Relaxed structures: Im-3m Cr(110) on Fm-3m Au(110)

3 cells of Cr(110) on 3 of Au(110), with [1-11] along [1-1-2]; the film is strained by −1.5% and −1.5% in the plane and +1.6% along its normal. The learned potential PET-MAD placed the film on the substrate, for up to three pairs of terminations. DFT then relaxed up to 6 Å on each side of the interface, with the rest of the substrate held and the rest of the film rigid, and the same atoms of each slab alone.

The interface (Au24Cr36), relaxed in r2SCAN+rVV10:
60
Lattice="2.9074 4.1116 0 -5.8147 4.1116 0 0 0 35.84" pbc="T T F"
Au -1.448 2.052 6.517
Au -4.355 6.164 6.517
Au -1.448 6.164 6.517
Au -5.81 4.108 7.776
Au -2.903 4.108 7.776
Au 0.004 4.108 7.776
Au -1.45 2.054 9.359
Au -4.357 6.166 9.359
Au -1.45 6.166 9.359
Au -5.813 4.112 10.774
Au -2.906 4.112 10.774
Au 0.001 4.112 10.774
Au 1.453 2.058 12.231
Au -1.442 6.167 12.231
Au -1.448 2.056 12.257
Au -2.878 4.122 13.674
Au 0.01 4.111 13.696
Au 2.898 4.104 13.675
Au 1.403 2.045 15.117
Au -1.373 6.178 15.114
Au -1.438 2.056 15.26
Au -2.917 4.266 16.541
Au -2.86 8.067 16.543
Au 0.018 4.113 16.611
Cr -2.882 6.169 18.658
Cr 0.51 2.697 18.764
Cr -1.868 3.432 18.752
Cr -4.337 4.115 18.778
Cr 1.917 4.799 18.753
Cr -0.459 5.533 18.765
Cr -1.428 2.059 20.847
Cr -3.85 2.752 20.839
Cr 0.026 4.115 20.844
Cr -2.398 4.801 20.833
Cr -4.821 5.477 20.839
Cr -3.367 7.54 20.833
Cr -0.943 0.687 22.937
Cr 0.51 2.744 22.935
Cr -1.913 3.43 22.937
Cr -4.335 4.114 22.937
Cr -0.459 5.485 22.935
Cr -2.881 6.17 22.93
Cr -1.428 2.059 25.033
Cr -3.85 2.744 25.033
Cr 0.026 4.115 25.033
Cr -2.397 4.8 25.033
Cr -4.819 5.485 25.033
Cr -3.366 7.541 25.033
Cr -0.943 0.688 27.154
Cr 0.511 2.744 27.154
Cr -1.912 3.429 27.154
Cr -4.335 4.115 27.154
Cr -0.459 5.485 27.154
Cr -2.881 6.17 27.154
Cr -1.428 2.059 29.274
Cr -3.85 2.744 29.274
Cr 0.026 4.115 29.274
Cr -2.397 4.8 29.274
Cr -4.819 5.485 29.274
Cr -3.366 7.541 29.274

The strained slab of Im-3m Cr(110) alone (Cr36), relaxed in r2SCAN+rVV10:
36
Lattice="2.9074 4.1116 0 -5.8147 4.1116 0 0 0 24" pbc="T T F"
Cr -0.945 0.687 6.731
Cr 0.508 2.743 6.731
Cr -1.914 3.429 6.731
Cr -4.337 4.114 6.731
Cr -0.461 5.484 6.731
Cr -2.883 6.17 6.731
Cr -1.43 2.058 8.842
Cr -3.853 2.743 8.842
Cr 0.024 4.114 8.842
Cr -2.399 4.799 8.842
Cr -4.822 5.484 8.842
Cr -3.368 7.54 8.842
Cr -0.945 0.688 10.949
Cr 0.508 2.743 10.949
Cr -1.915 3.429 10.949
Cr -4.337 4.114 10.949
Cr -0.461 5.484 10.949
Cr -2.884 6.17 10.949
Cr -1.43 2.058 13.06
Cr -3.853 2.743 13.06
Cr 0.024 4.114 13.06
Cr -2.399 4.799 13.06
Cr -4.822 5.484 13.06
Cr -3.368 7.54 13.06
Cr -0.945 0.688 15.18
Cr 0.508 2.743 15.18
Cr -1.915 3.429 15.18
Cr -4.337 4.114 15.18
Cr -0.461 5.484 15.18
Cr -2.884 6.17 15.18
Cr -1.43 2.058 17.301
Cr -3.853 2.743 17.301
Cr 0.024 4.114 17.301
Cr -2.399 4.799 17.301
Cr -4.822 5.484 17.301
Cr -3.368 7.54 17.301
